Relaxed structures: In0.1875Ga0.8125Sb/Al0.6875Ga0.3125As0.4375Sb0.5625 on InP0.75Sb0.25(001)

Each layer is strained to the substrate's lattice, and an alloy is one quasirandom cell.

Bulk In0.1875Ga0.8125Sb, strained in its (001) plane (In0.1875Ga0.8125Sb), relaxed in r2SCAN+rVV10:
{"group": "Pmm2", "cell": {"a": 8.55, "b": 8.55, "c": 12.64}, "sites": [["Ga", "1a", 0, 0, 0.0629], ["Ga", "1a", 0, 0, 0.5635], ["Ga", "1b", 0, 0.5, 0.0623], ["Ga", "1b", 0, 0.5, 0.5632], ["Ga", "1d", 0.5, 0.5, 0.0618], ["Ga", "4i", 0.2431, 0.2525, 0.3104], ["Ga", "4i", 0.2444, 0.2518, 0.8146], ["In", "1c", 0.5, 0, 0.0628], ["In", "1c", 0.5, 0, 0.5621], ["In", "1d", 0.5, 0.5, 0.5622], ["Sb", "2e", 0.2381, 0, 0.192], ["Sb", "2e", 0.2404, 0, 0.6939], ["Sb", "2f", 0.2388, 0.5, 0.6921], ["Sb", "2f", 0.248, 0.5, 0.185], ["Sb", "2g", 0, 0.2498, 0.9413], ["Sb", "2g", 0, 0.2516, 0.4401], ["Sb", "2h", 0.5, 0.2501, 0.4237], ["Sb", "2h", 0.5, 0.2596, 0.9314]]}

Bulk Al0.6875Ga0.3125As0.4375Sb0.5625, strained in its (001) plane (11 Al, 7 As, 5 Ga and 9 Sb atoms), relaxed in r2SCAN+rVV10:
32
Lattice="8.5503 0 0 0 8.5503 0 0 0 11.642" pbc="T T T"
Al 8.423 4.16 0.736
Al 8.439 0.105 0.764
Al 4.412 4.273 0.84
Al 4.397 0.002 0.869
Sb 2.109 0.033 2.227
Sb 2.108 4.24 2.222
As 6.455 4.241 2.25
As 6.453 0.027 2.258
Al 6.431 2.137 3.647
Ga 6.506 6.405 3.571
Al 2.005 6.422 3.718
Al 2.14 2.124 3.82
As 4.33 2.12 5.053
As 8.513 2.126 5.054
Sb 4.309 6.418 5.075
As 8.491 6.428 5.068
Ga 8.459 0.011 6.443
Ga 8.521 4.271 6.372
Al 4.397 0.123 6.534
Ga 4.295 4.156 6.468
As 6.455 0.053 7.928
Sb 2.101 4.242 7.949
Sb 2.111 0.03 7.951
Sb 6.443 4.248 7.953
Al 6.423 6.537 9.301
Al 6.524 2.038 9.428
Ga 2.133 6.414 9.453
Al 1.997 2.129 9.574
Sb 4.317 2.121 10.931
Sb 4.331 6.431 10.928
Sb 8.5 6.424 10.935
As 8.476 2.116 10.953

A superlattice of the two layers (18 Al, 12 As, 26 Ga, 4 In and 36 Sb atoms), relaxed in r2SCAN:
96
Lattice="8.5503 0 0 0 8.5503 0 0 0 36.4324" pbc="T T T"
In 8.525 0.01 0.738
Ga 8.517 4.264 0.748
Ga 4.309 0.095 0.755
Ga 4.308 4.182 0.764
Sb 2.152 4.257 2.288
Sb 6.399 4.256 2.349
Sb 2.239 0.019 2.364
Sb 6.318 0.02 2.42
Ga 2.18 2.156 3.904
Ga 6.378 2.156 3.943
Ga 2.207 6.394 3.864
Ga 6.352 6.395 3.902
Sb 0.013 6.413 5.325
Sb 0.013 2.137 5.38
Sb 4.27 2.149 5.546
Sb 4.27 6.401 5.539
In 0.005 4.291 7.111
Ga 4.275 4.276 7.108
In 0.005 8.534 7.111
Ga 4.274 8.549 7.114
Sb 2.243 4.279 8.754
Sb 6.313 4.279 8.756
Sb 2.229 8.546 8.776
Sb 6.326 8.546 8.778
Ga 2.196 2.151 10.305
Ga 6.359 2.151 10.317
Ga 2.197 6.399 10.31
Ga 6.357 6.399 10.323
Sb 0.01 2.217 11.78
Sb 0.01 6.333 11.782
Sb 4.268 2.134 11.941
Sb 4.267 6.415 11.941
Ga 0.016 4.275 13.429
In 0.021 0.001 13.451
Ga 4.263 4.278 13.485
Ga 4.264 8.547 13.499
Sb 6.425 4.279 14.987
Sb 2.131 4.278 15.051
Sb 6.34 8.545 15.088
Sb 2.218 8.546 15.151
Ga 6.389 2.165 16.563
Ga 6.405 6.383 16.582
Ga 2.162 2.163 16.655
Ga 2.151 6.386 16.67
Sb 8.506 2.144 18.123
Sb 4.323 2.167 18.196
Sb 4.323 6.382 18.196
Sb 8.51 6.402 18.17
Al 8.427 0.021 19.705
Al 8.439 4.25 19.731
Al 4.406 8.548 19.736
Al 4.395 4.276 19.803
Sb 2.126 0.019 21.146
As 6.432 0.015 21.189
Sb 2.115 4.255 21.216
As 6.443 4.255 21.213
Ga 6.484 6.413 22.547
Al 6.43 2.132 22.594
Al 2.021 6.441 22.697
Al 2.136 2.107 22.767
As 4.327 2.113 24.016
As 8.51 2.118 24.014
As 8.489 6.436 24.032
Sb 4.306 6.426 24.075
Ga 8.521 4.27 25.343
Ga 8.457 0.012 25.422
Ga 4.292 4.149 25.449
Al 4.397 0.131 25.523
Sb 2.106 0.034 26.94
As 6.455 0.055 26.917
Sb 2.097 4.238 26.94
Sb 6.443 4.245 26.941
Al 6.421 6.541 28.297
Al 6.524 2.032 28.425
Ga 2.129 6.417 28.45
Al 1.993 2.126 28.574
Sb 4.317 2.103 29.934
Sb 4.33 6.446 29.93
Sb 8.495 6.429 29.943
As 8.473 2.108 29.959
Al 8.439 0.107 31.435
Al 8.415 4.156 31.379
Al 4.418 4.271 31.456
Al 4.389 0.002 31.552
Sb 2.122 4.235 32.827
Sb 2.096 0.036 32.935
As 6.457 0.031 32.945
As 6.438 4.236 32.891
Ga 6.503 6.384 34.24
Al 6.417 2.158 34.332
Al 1.999 6.374 34.369
Al 2.147 2.174 34.489
As 8.517 2.243 35.717
As 8.498 6.31 35.732
Sb 4.296 6.406 35.738
As 4.318 2.146 35.758
